Relaxed structures: InAs/InP0.625Sb0.375 on InAs(110)

Each layer is strained to the substrate's lattice, and an alloy is one quasirandom cell.

A superlattice of the two layers (As32In64P20Sb12), relaxed in r2SCAN:
128
Lattice="8.6069 0 0 0 12.172 0 0 0 34.601" pbc="T T T"
In 4.296 0.027 0.953
In 0.001 0.061 1.031
In 0.01 6.086 1.014
As 2.132 4.52 1.076
As 6.485 4.525 1.132
As 2.13 10.7 1.123
As 6.474 10.687 1.087
In 4.304 5.98 1.237
As 4.309 1.498 3.174
As 8.602 1.501 3.243
In 2.143 3.009 3.233
As 8.602 7.606 3.184
In 2.147 9.131 3.248
In 6.458 9.151 3.233
In 6.464 3.023 3.282
As 4.307 7.616 3.289
As 2.154 4.558 5.372
As 6.452 4.567 5.411
In 0.001 6.085 5.357
In 4.3 6.089 5.425
As 2.155 10.64 5.406
As 6.452 10.644 5.396
In 0.001 12.153 5.391
In 4.302 12.17 5.357
As 0.001 1.517 7.536
As 4.301 1.517 7.524
In 2.149 3.042 7.532
As 0.002 7.592 7.531
In 6.456 9.116 7.538
In 6.457 3.037 7.556
As 4.3 7.603 7.569
In 2.149 9.123 7.56
In 0.001 0.004 9.694
In 4.302 0.002 9.692
As 2.149 4.545 9.699
As 6.457 4.551 9.712
In 0.002 6.077 9.697
In 4.301 6.065 9.698
As 2.149 10.652 9.706
As 6.457 10.657 9.669
As 4.305 7.616 11.818
In 6.456 9.136 11.81
As 4.306 1.503 11.87
As 8.603 1.502 11.862
In 2.15 3.02 11.854
In 6.457 3.033 11.867
As 8.604 7.604 11.855
In 2.15 9.129 11.857
In 4.292 6.089 13.948
As 2.156 4.559 13.99
As 6.449 4.566 14.01
In 0.009 6.076 14.013
As 2.157 10.636 14.024
As 6.45 10.638 13.967
In 0.003 12.154 14.02
In 4.301 0.004 14.052
As 0.021 1.546 16.144
As 4.273 7.558 16.115
In 6.451 9.037 16.052
As 4.285 1.541 16.218
In 6.466 3.044 16.168
In 2.145 3.082 16.171
As 0.024 7.561 16.203
In 2.15 9.146 16.197
P 6.485 4.526 18.245
In 4.308 5.893 18.157
In 0.123 0.102 18.343
P 2.134 4.524 18.297
P 2.121 10.697 18.255
Sb 6.467 10.676 18.292
In 4.161 0.062 18.426
In 0.011 6.005 18.354
In 6.456 2.968 20.278
In 2.021 9.177 20.293
P 0.04 1.622 20.408
Sb 4.261 7.54 20.374
P 4.255 1.618 20.474
In 2.139 3.107 20.452
P 0.085 7.507 20.466
In 6.624 8.98 20.472
In 0.005 0.334 22.632
Sb 6.494 4.5 22.614
In 4.122 5.929 22.604
Sb 2.105 10.725 22.618
Sb 6.501 10.729 22.629
In 4.294 0.251 22.668
P 2.074 4.464 22.65
In 0.147 6.155 22.67
In 2.131 3.079 24.831
Sb 4.267 7.546 24.835
In 6.619 9.019 24.813
P 0.036 1.605 24.86
P 4.26 1.603 24.873
In 6.467 2.956 24.938
P 0.075 7.529 24.867
In 2.026 9.189 24.95
In 4.155 0.096 26.982
In 0.112 0.154 26.98
P 2.116 4.499 26.977
P 6.513 4.499 26.966
In 4.314 5.803 26.98
In 0.021 6.017 26.979
P 2.096 10.742 26.97
Sb 6.475 10.701 27.012
In 6.466 2.96 28.995
In 2.024 9.181 28.985
P 0.04 1.619 29.089
P 4.256 1.614 29.082
In 2.131 3.099 29.133
P 0.078 7.516 29.1
Sb 4.259 7.53 29.139
In 6.615 8.994 29.198
In 4.298 0.24 31.271
In 0.002 0.333 31.305
P 2.069 4.463 31.334
Sb 6.497 4.498 31.318
In 0.136 6.166 31.315
Sb 2.103 10.727 31.305
In 4.128 5.923 31.384
Sb 6.503 10.732 31.36
P 4.28 1.568 33.483
In 2.14 3.035 33.493
P 0.041 7.562 33.498
P 0.017 1.574 33.552
In 6.457 2.944 33.627
Sb 4.291 7.576 33.592
In 6.611 9.1 33.604
In 2.023 9.159 33.615
